Relaxed structures: amorphous Hf45Ti24Si23Al8 oxide

A learned potential made each cell by melting and quenching, and DFT then relaxed it at 0 K.

A cell of the glass, with its volume free (Al2Hf15O65Si8Ti8), relaxed in r2SCAN+rVV10:
98
Lattice="10.6252 0 0 0 10.6252 0 0 0 10.6252" pbc="T T T"
Hf 9.017 2.303 0.146
O 5.056 4.224 0.057
Si 10.566 5.087 0.116
Hf 9.097 9.004 0.142
O 0.471 2.53 0.589
O 6.649 6.407 0.592
O 3.001 2.892 0.725
O 4.047 0.363 0.847
Hf 5.072 2.196 0.776
Ti 6.123 9.9 0.819
O 7.155 3.069 0.925
O 2.973 6.579 1.141
O 2.349 9.215 1.355
Hf 3.714 4.773 1.641
O 8.069 10.172 1.592
O 10.499 4.788 1.724
O 8.739 7.674 1.769
O 5.856 8.611 1.936
Si 2.343 7.746 2.043
O 9.527 1.79 2.11
O 6.031 0.866 2.247
Al 2.984 0.011 2.262
O 0.803 7.288 2.368
O 4.639 3.095 2.491
Hf 0.746 2.683 2.553
O 1.8 1.108 2.848
O 5.182 5.531 2.761
Hf 6.627 6.939 2.824
O 2.097 4.402 2.908
Al 0.82 5.589 2.967
O 7.636 5.046 3.213
Hf 8.467 0.62 3.337
Ti 9.665 7.763 3.292
O 2.968 7.802 3.527
O 4.136 10.222 3.554
Hf 6.193 3.581 3.678
Si 5.46 0.541 3.788
O 9.956 9.49 3.763
O 7.721 2.339 3.904
O 10.265 3.558 4.147
O 10.449 6.156 4.282
O 8.212 7.23 4.297
O 5.62 7.737 4.439
O 6.775 10.383 4.419
O 5.224 1.889 4.617
Hf 8.81 5.126 4.776
Ti 4.075 8.427 4.851
O 9.888 1.084 4.972
Si 10.083 2.617 5.506
O 5.821 4.199 5.465
Hf 0.105 9.838 5.736
O 2.137 9.873 5.729
O 4.745 9.97 6.012
O 3.266 1.63 6.128
O 8.511 9.436 6.103
O 8.826 3.45 6.196
Ti 4.503 3.055 6.254
Ti 6.694 9.833 6.345
O 0.724 2.872 6.409
O 3.604 7.571 6.383
Si 3.318 0.104 6.524
O 3.238 4.266 6.51
O 8.284 5.924 6.578
O 10.491 8.016 6.708
Ti 8.547 7.74 6.981
O 0.115 0.199 7.374
O 6.683 8.245 7.39
O 6.924 0.545 7.485
Hf 1.619 4.094 7.681
O 5.331 2.596 7.849
O 2.015 6.117 7.846
Si 3.3 7.096 7.879
Hf 8.65 4.408 8.046
O 10.404 5.278 8.007
O 3.399 10.533 8.116
Si 6.47 1.707 8.535
Hf 0.473 7.343 8.609
O 4.587 6.607 8.668
O 2.545 2.77 8.76
O 8.884 7.687 8.755
O 2.438 8.181 8.824
O 7.699 2.717 8.944
O 7.062 5.433 8.895
O 10.248 2.358 8.96
Ti 0.121 0.582 9.084
Hf 6.239 7.443 9.315
O 0.233 9.207 9.668
Hf 3.083 9.827 9.886
O 6.045 1.037 9.964
O 1.271 4.41 10.026
O 9.184 0.386 10.145
O 1.745 0.854 10.067
O 4.89 8.917 10.092
O 7.261 9.037 10.126
Si 1.832 2.656 10.212
O 9.106 4.425 10.25
O 10.607 6.666 10.444
Ti 6.833 4.713 10.597

A cell of the glass, with its volume free (Al4Hf15O66Si7Ti8), relaxed in r2SCAN+rVV10:
100
Lattice="10.6494 0 0 0 10.6494 0 0 0 10.6494" pbc="T T T"
Hf 6.402 5.696 0.017
Al 4.509 0.35 0.106
Si 7.284 1.752 0.077
O 7.97 3.23 0.176
O 4.21 5.532 0.246
O 0.297 1.968 0.286
O 3.449 9.661 0.567
O 5.751 1.64 0.656
Si 9.063 4.278 0.716
O 8.244 0.708 0.779
O 3.289 1.626 0.788
Hf 4.416 3.383 0.79
O 6.153 7.421 0.841
O 8.407 5.774 0.87
Si 6.69 8.93 0.896
O 2.404 3.959 1.028
O 8.345 8.772 1.014
O 0.484 8.722 1.087
Hf 2.608 5.934 1.528
Ti 9.671 7.388 1.466
Hf 9.869 10.497 1.485
O 6.171 4.391 1.622
Hf 1.642 2.258 1.804
O 0.49 5.991 1.784
Hf 2.324 9.333 2.084
O 5.962 9.664 2.143
O 1.159 0.311 2.155
O 9.477 3.856 2.219
O 4.522 3.063 2.831
O 2.381 7.529 2.894
O 9.587 1.295 2.995
Si 5.903 3.82 3.135
O 3.714 5.48 3.107
O 9.209 6.532 3.113
O 9.717 9.181 3.072
O 1.072 3.631 3.351
Ti 10.582 5.223 3.417
O 6.945 2.536 3.572
Ti 8.849 2.692 3.692
O 3.431 10.011 3.657
O 7.235 8.034 4.036
Hf 5.663 9.358 4.049
O 6.349 4.976 4.167
O 2.558 1.772 4.259
O 5.12 0.759 4.648
Hf 7.821 6.234 4.633
Hf 3.086 6.523 4.63
Ti 8.848 9.202 4.626
O 7.369 10.385 4.646
Si 3.495 0.575 4.747
O 9.215 4.455 4.725
O 0.948 5.943 4.782
O 4.497 7.924 4.835
Al 1.826 3.222 4.896
Al 6.808 1.331 5.11
O 8.478 2.104 5.467
O 9.367 7.612 5.527
O 2.959 4.426 5.574
O 1.952 8.137 5.687
O 9.78 10.333 5.787
O 0.634 2.944 6.093
O 3.117 0.056 6.285
O 7.107 6.675 6.429
Hf 0.412 7.131 6.473
Hf 9.507 3.322 6.739
Ti 3.566 8.52 6.731
O 6.366 1.169 6.822
O 3.611 6.659 6.885
Si 3.619 4.169 7.037
O 5.226 4.49 6.988
O 5.274 9.185 6.994
O 3.852 2.539 7.201
O 9.909 5.31 7.243
O 7.548 3.822 7.474
Ti 9.722 10.331 7.556
Ti 6.651 5.62 7.69
O 0.158 8.858 7.712
Al 3.194 1.019 7.801
O 8.162 9.623 7.943
Hf 5.931 2.737 8.026
O 9.928 1.664 8.241
Hf 6.324 10.273 8.238
O 2.91 4.638 8.395
O 0.979 6.636 8.425
O 2.871 8.562 8.458
O 1.788 1.195 8.746
O 4.532 0.708 8.932
O 5.47 6.484 8.89
Hf 3.418 6.466 9.01
O 7.145 1.45 9.14
O 7.906 5.836 9.089
Ti 9.838 5.821 9.06
Si 0.365 1.279 9.457
Hf 0.99 8.442 9.604
O 5.585 3.77 9.711
O 10.571 10.365 9.825
O 9.978 7.33 10.138
O 10.172 4.426 10.153
O 6.087 9.769 10.253
O 2.302 7.195 10.589

A cell of the glass, with its volume free (Al2Hf15O65Si8Ti8), relaxed in r2SCAN+rVV10:
98
Lattice="10.7252 0 0 0 10.7252 0 0 0 10.7252" pbc="T T T"
Hf 0.764 7.474 0.248
O 4.209 10.647 0.483
O 4.188 3.157 0.597
Ti 9.214 0.064 0.716
O 4.404 5.632 0.654
O 8.047 8.178 0.696
O 2.611 8.444 0.843
O 10.254 9.195 1.059
O 7.189 4.92 1.177
O 1.826 6.059 1.237
O 9.735 1.584 1.298
O 6.718 2.314 1.354
O 0.101 3.922 1.354
O 5.253 8.034 1.518
Hf 4.197 1.502 1.697
Ti 5.35 4.41 1.744
Hf 8.687 3.331 1.801
O 10.165 6.861 1.898
O 7.741 10.536 1.945
Si 9.168 8.163 2.004
Hf 3.576 7.048 2.088
O 2.43 1.333 2.334
Si 7.065 1.237 2.533
Hf 0.647 5.328 2.818
Hf 6.11 9.135 2.794
O 5.643 0.519 2.976
O 4.672 3.072 3.032
O 4.693 5.616 3.085
O 7.829 7.903 3.062
O 9.355 4.706 3.155
O 8.143 2.056 3.377
O 2.054 6.9 3.546
O 9.831 8.933 3.473
O 6.805 4.365 3.674
O 4.276 8.913 3.699
Al 1.603 1.808 3.772
O 0.142 0.852 3.895
O 1.347 3.577 3.925
Si 10.648 10.095 4.367
Hf 4.954 4.224 4.644
Ti 8.25 4.841 4.565
O 1.355 9.402 4.743
O 0.297 5.685 4.91
Ti 8.36 8.454 4.906
O 6.823 9.342 4.908
O 2.746 1.138 5.039
Hf 3.429 9.919 5.156
O 3.22 4.931 5.275
O 8.08 6.517 5.341
Hf 1.356 7.381 5.436
O 9.554 9.892 5.567
Ti 1.588 4.435 5.692
O 8.912 3.663 5.804
O 4.895 2.669 6
O 6.108 4.965 6.206
O 2.998 8.287 6.274
O 4.759 10.577 6.47
O 1.785 2.937 6.685
O 10.629 7.898 6.737
Ti 3.258 1.91 6.812
O 7.995 8.289 6.911
O 1.853 6.048 6.998
O 5.488 7.792 7.111
Hf 6.998 6.515 7.181
Hf 6.359 9.661 7.256
Si 9.185 3.796 7.373
O 8.196 10.66 7.424
Ti 9.738 9.275 7.52
Hf 5.824 3.453 7.665
O 10.514 4.569 7.82
O 2.6 0.628 7.9
O 9.302 2.331 8.049
O 7.852 4.578 7.983
Hf 3.522 7.396 8.003
O 0.149 10.564 8.086
O 6.724 1.785 8.172
Si 8.204 1.197 8.428
O 4.012 2.937 8.357
O 4.472 5.692 8.387
Al 0.866 5.894 8.501
Si 1.342 0.545 8.93
O 1.764 7.331 9.164
O 9.34 8.571 9.216
O 6.732 9.226 9.202
O 7.422 6.715 9.274
O 3.95 8.853 9.254
O 1.849 4.585 9.419
O 0.891 1.924 9.634
O 6.002 4.118 9.662
Hf 3.776 4.419 9.803
Si 7.85 8.243 9.815
O 8.5 0.619 9.899
O 10.504 5.956 9.972
Hf 0.151 3.702 10.129
Ti 7.505 4.936 10.102
O 1.794 10.229 10.09
O 8.817 3.667 10.391
Si 3.239 9.566 10.522

A cell of the glass, with its volume free (Al2Hf15O65Si8Ti8), relaxed in r2SCAN+rVV10:
98
Lattice="10.7266 0 0 0 10.7266 0 0 0 10.7266" pbc="T T T"
Hf 8.169 5.131 0.322
O 3.972 9.046 0.253
Hf 6.276 2.34 0.595
O 1.005 10.173 0.642
O 2.893 1.299 0.711
O 10.364 4.738 0.944
O 4.819 6.29 0.998
O 6.816 8.939 1.252
O 7.882 3.262 1.518
Hf 2.922 10.012 1.526
O 7.479 0.96 1.707
O 4.752 2.936 1.731
O 10.635 7.447 1.655
O 10.068 1.441 1.939
O 7.84 6.017 2.066
Si 7.511 10.069 2.164
Ti 3.204 2.152 2.328
O 1.853 3.608 2.279
Si 0.315 4.239 2.328
Si 8.734 2.157 2.445
O 9.012 9.67 2.452
Hf 0.099 10.451 2.547
O 4.277 0.505 2.763
Hf 4.7 6.902 2.861
O 1.687 9.074 2.861
O 4.328 8.841 2.981
O 9.761 3.553 3.12
O 2.754 6.561 3.106
O 1.74 0.918 3.181
Hf 0.835 7.328 3.385
O 0.693 5.279 3.54
O 6.632 10.129 3.523
Si 7.849 6.505 3.564
Si 5.028 10.131 3.718
O 6.447 7.254 3.948
O 9.194 7.274 4.009
O 8.414 1.863 4.077
Hf 2.762 4.687 4.088
O 3.155 2.692 4.305
O 4.674 5.425 4.306
O 7.619 5.198 4.633
O 10.417 10.215 4.681
Al 1.948 1.463 4.855
Hf 8.932 3.734 5.038
O 4.89 10.12 5.291
O 0.624 7.692 5.385
O 0.435 2.311 5.485
Hf 9.519 8.407 5.649
Hf 9.431 0.861 5.801
O 2.158 4.844 5.912
Hf 6.133 6.091 5.919
O 8.171 10.067 5.947
O 2.355 0.392 6.142
O 10.167 4.809 6.061
O 7.576 7.672 6.252
O 5.042 7.735 6.503
Hf 6.356 9.489 6.528
O 8.549 2.565 6.608
Ti 0.75 3.796 6.744
O 4.774 5.029 6.969
O 2.713 6.939 7.432
O 5.988 0.485 7.481
O 9.737 7.571 7.541
Si 2.321 10.352 7.523
O 7.244 5.686 7.637
O 9.851 0.537 7.735
O 2.566 3.164 7.677
Ti 3.181 4.927 7.685
Si 3.99 7.859 7.741
O 1.061 9.33 7.761
O 3.67 9.444 7.846
Ti 0.849 7.309 7.961
O 0.016 3.056 8.244
O 0.966 5.347 8.211
Ti 7.979 7.133 8.346
O 6.833 8.715 8.453
Ti 9.108 2.124 8.722
O 2.074 0.636 8.813
Si 5.99 1.057 8.938
O 4.656 7.283 9.101
O 7.297 1.945 9.343
O 4.849 2.109 9.503
O 3.745 4.655 9.477
Hf 0.065 10.389 9.514
Hf 2.83 2.382 9.567
O 9.006 3.825 9.671
Ti 0.073 4.444 9.674
O 1.017 7.574 9.671
O 9.419 6.306 9.866
O 9.493 9.049 10.027
O 9.849 1.289 10.09
Ti 5.187 5.646 10.114
O 6.936 6.709 10.101
O 5.963 0.027 10.194
O 1.442 3.528 10.337
Hf 5.829 8.73 10.306
O 6.351 4.253 10.544
Al 10.285 7.65 10.722

A cell of the glass, with its volume free (Al4Hf15O66Si7Ti8), relaxed in r2SCAN+rVV10:
100
Lattice="10.6909 0 0 0 10.6909 0 0 0 10.6909" pbc="T T T"
Ti 5.296 9.873 0.219
O 4.312 3.315 0.322
O 0.035 6.366 0.257
O 0.025 9.109 0.259
O 3.499 5.867 0.402
Hf 5.865 2.113 0.586
O 8.959 4.75 0.632
Hf 5.279 6.844 0.556
Ti 8.453 9.543 0.646
O 7.898 2.349 0.709
Ti 0.146 4.402 0.81
O 7.669 7.657 0.774
O 4.343 0.587 1.037
Si 2.807 1.069 1.029
O 6.86 10.377 1.01
O 1.841 10.46 1.282
O 9.506 0.325 1.38
Ti 3.213 4.241 1.456
O 4.822 8.686 1.614
O 10.6 2.813 1.848
Al 9.097 1.932 1.892
O 2.73 2.237 2.119
O 1.486 4.532 2.265
O 9.1 8.767 2.342
Hf 0.142 9.816 2.325
O 5.922 6.633 2.488
O 5.799 2.279 2.584
O 4.224 4.756 2.809
Hf 7.881 7.215 2.916
Al 5.048 8.647 3.396
O 8.664 2.319 3.465
Hf 1.176 2.793 3.499
O 9.705 6.495 3.451
O 0.577 0.74 3.568
O 4.475 10.241 3.836
O 7.149 5.176 3.957
O 6.78 8.646 3.951
Hf 4.693 1.463 4.056
Ti 5.291 5.417 4.142
O 0.44 8.727 4.088
O 1.691 6.518 4.251
O 4.264 7.281 4.293
Si 0.169 7.074 4.423
Hf 7.339 3.166 4.498
O 2.896 2.523 4.664
O 8.944 10.26 4.705
O 6.622 1.124 4.791
O 5.298 3.56 4.859
O 0.145 3.47 5
Si 2.983 6.757 5.21
Ti 7.339 10.131 5.234
Hf 0.295 10.438 5.383
O 3.618 5.289 5.562
O 2.206 10.544 5.807
O 10.412 6.857 5.937
O 8.41 3.284 6.153
O 4.565 1.265 6.312
Si 10.004 2.963 6.294
O 10.157 1.304 6.407
Hf 3.686 3.417 6.389
O 7.904 8.158 6.386
O 6.278 5.906 6.539
O 2.683 7.644 6.498
Si 3.192 0.511 6.883
Al 9.536 7.82 7.022
O 10.259 9.422 7.014
O 7.384 0.085 7.065
Si 6.618 7.419 7.085
O 5.312 8.332 7.073
O 2.464 1.891 7.397
O 5.421 3.384 7.415
O 0.057 3.512 7.601
Hf 6.329 1.608 7.99
O 3.635 10.185 8.011
Hf 9.256 0.163 8.113
O 2.823 4.168 8.222
Hf 3.589 8.191 8.191
Hf 6.219 4.993 8.461
O 8.334 1.892 8.58
O 7.126 7.028 8.6
O 9.831 7.338 8.714
O 8.324 4.778 8.753
Hf 1.331 2.752 8.907
O 4.438 5.982 8.854
O 2.047 6.622 9.014
O 0.247 0.715 9.052
Si 2.963 5.33 9.443
O 1.974 8.987 9.433
O 6.501 3.153 9.529
O 8.501 9.691 9.549
O 5.68 0.695 9.608
Ti 0.641 7.613 9.795
Ti 8.505 3.297 9.858
O 4.963 8.399 9.867
O 10.362 3.129 10.119
Hf 8.51 6.349 10.077
Al 1.208 10.405 10.148
O 2.291 1.338 10.217
O 1.847 4.281 10.373
O 6.546 5.542 10.507

A cell of the glass, with its volume free (Al2Hf15O65Si8Ti8), relaxed in r2SCAN+rVV10:
98
Lattice="10.5881 0 0 0 10.5881 0 0 0 10.5881" pbc="T T T"
O 7.728 0.737 0.002
O 6.238 3.018 0.048
O 3.008 8.105 0.044
O 0.749 9.332 0.027
O 0.852 6.609 0.125
Hf 7.332 7.172 0.442
Hf 1.769 2.403 0.636
Si 1.484 7.998 0.572
Hf 3.556 10.043 0.591
O 5.316 0.37 0.717
O 5.526 8.179 0.735
O 8.991 5.693 0.842
Hf 5.206 4.622 0.901
Al 9.066 3.938 1.171
O 9.499 10.33 1.545
O 2.026 0.438 1.63
Hf 6.701 1.568 1.558
O 0.127 3.551 1.718
O 3.797 5.845 1.801
O 6.402 5.986 1.928
O 1.339 8.268 2.191
O 7.962 3.21 2.271
O 7.555 8.191 2.279
Ti 0.438 10.055 2.335
O 2.475 3 2.433
O 5.391 3.18 2.607
Ti 5.698 7.748 2.56
O 3.902 8.987 2.558
O 1.218 5.877 2.905
Ti 1.111 4.095 3.167
O 7.385 0.815 3.278
O 4.435 0.83 3.386
Ti 3.252 6.167 3.465
O 0.268 0.815 3.601
O 10.02 8.878 3.688
O 5.977 9.298 3.765
Si 4.472 9.88 3.814
Hf 3.803 2.616 3.962
Ti 0.573 7.384 3.953
Hf 8.05 9.582 4.02
Hf 7.023 3.241 4.087
O 4.9 6.819 4.151
O 3.011 4.58 4.291
O 10.579 3.627 4.482
O 7.182 5.028 4.682
O 2.242 7.238 4.834
O 10.1 6.396 4.918
Si 1.038 0.87 4.998
O 2.314 1.827 4.985
O 8.29 2.466 5.344
O 3.913 9.611 5.3
O 5.325 2.822 5.405
O 7.399 8.128 5.368
O 1.363 9.953 5.523
Si 9.752 2.956 5.676
Hf 6.394 6.436 5.825
O 8.658 10.145 5.964
O 10.53 1.529 6.074
O 4.795 5.129 6.329
Si 2.728 9.644 6.405
Hf 3.146 6.483 6.671
Si 5.151 3.624 6.865
O 9.81 3.972 6.915
Hf 10.123 6.069 6.909
O 1.504 5.496 7.12
O 7.949 6.393 7.14
O 2.913 0.355 7.346
Al 9.471 0.481 7.253
O 5.11 7.388 7.259
O 10.057 7.978 7.327
O 2.643 8.313 7.296
Hf 8.182 8.46 7.302
O 6.528 3.582 7.733
O 3.896 3.219 7.768
O 1.489 2.555 8.112
O 8.87 1.917 8.154
O 0.426 0.184 8.283
Si 1.875 0.998 8.395
O 6.221 1.014 8.47
O 8.58 10.046 8.522
O 3.443 5.916 8.744
Hf 10.246 3.347 8.865
Ti 2.791 4.181 8.931
O 9.912 5.472 8.936
Ti 7.214 2.498 9.056
O 6.77 8.39 9.134
Hf 4.738 7.531 9.25
O 4.539 9.618 9.35
Ti 6.292 10.255 9.605
O 2.615 0.962 9.87
O 1.219 4.036 10.006
O 5.887 5.946 10.04
O 8.663 3.439 10.123
O 9.091 7.776 10.113
Hf 9.756 10.522 10.111
Si 9.922 6.395 10.253
O 0.031 1.719 10.363
O 3.561 3.631 10.528
